Relaxed surfaces of ZrSeS2 (P21/m)

Miller indices refer to the conventional cell with roughly a = 5.4 Å, b = 3.7 Å, c = 9.5 Å, beta = 97.4°. A slab's termination, or an adsorbate's site, needn't be the most stable one. Unless it was free, the lattice is the bulk crystal's, which may come from another functional.

A (001) slab (8 S, 4 Se and 4 Zr atoms), relaxed in r2SCAN+rVV10:
16
Lattice="3.687 0 0 0 5.3448 0 0 0 30.1169" pbc="T T F"
S 2.765 0.892 7.507
S 2.765 2.969 7.506
Zr 0.922 1.931 9.039
Se 0.922 4.604 9.994
Se 2.765 1.932 11.06
Zr 2.765 4.604 12.014
S 0.922 0.311 13.529
S 0.922 3.58 13.563
S 2.765 1.765 16.554
S 2.765 5.033 16.588
Zr 0.922 0.741 18.103
Se 0.922 3.413 19.057
Se 2.765 0.741 20.123
Zr 2.765 3.414 21.078
S 0.922 2.376 22.611
S 0.922 4.453 22.61
